Relaxed structures: Fm-3m ScAs(100) on I4/mmm Sr2TiO4(001)

1 cell of ScAs(100) on 1 of Sr2TiO4(001), with [01-1] along [010]; the film is strained by +0.3% and +0.3% in the plane and +0.1% along its normal. The learned potential PET-MAD placed the film on the substrate, for up to three pairs of terminations. DFT then relaxed up to 6 Å on each side of the interface, with the rest of the substrate held and the rest of the film rigid, and the same atoms of each slab alone.

The interface (5 As, 12 O, 5 Sc, 6 Sr and 3 Ti atoms), relaxed in r2SCAN+rVV10:
31
Lattice="3.8813 0 0 0 3.8813 0 0 0 43.2" pbc="T T F"
O 3.874 3.88 6.588
Sr 1.946 1.946 6.755
Ti 0.002 0.004 8.528
O 1.937 0.001 8.542
O 3.878 1.942 8.54
Sr 1.942 1.944 10.387
O 3.876 0.001 10.541
O 1.941 1.941 12.854
Sr 0 0 13.013
O 1.941 0 14.844
O 0 1.941 14.844
Ti 1.941 1.941 14.844
Sr 0 0 16.675
O 1.941 1.941 16.834
O 0.005 3.881 19.149
Sr 1.944 1.94 19.295
O 0.005 1.94 21.121
Ti 0.004 3.88 21.113
O 1.945 3.88 21.121
Sr 1.945 1.94 22.85
O 0.006 3.88 23.194
Sc 0.007 3.88 25.366
As 1.948 1.94 25.702
As 0.009 3.88 28.315
Sc 1.949 1.94 28.373
As 1.95 1.94 31.08
Sc 0.009 3.88 31.08
As 0.008 0 33.794
Sc 1.95 1.942 33.816
Sc 0.007 0.004 36.43
As 1.952 1.942 36.608

The strained slab of Fm-3m ScAs(100) alone (5 As and 5 Sc atoms), relaxed in r2SCAN+rVV10:
10
Lattice="3.8813 0 0 0 3.8813 0 0 0 25.6" pbc="T T F"
As 1.951 1.942 7.256
Sc 0.01 0.002 7.443
Sc 1.951 1.941 10.046
As 0.011 0.001 10.09
As 1.951 1.94 12.8
Sc 0.011 3.88 12.8
As 0.009 0 15.514
Sc 1.952 1.942 15.536
Sc 0.009 0.004 18.15
As 1.953 1.942 18.329
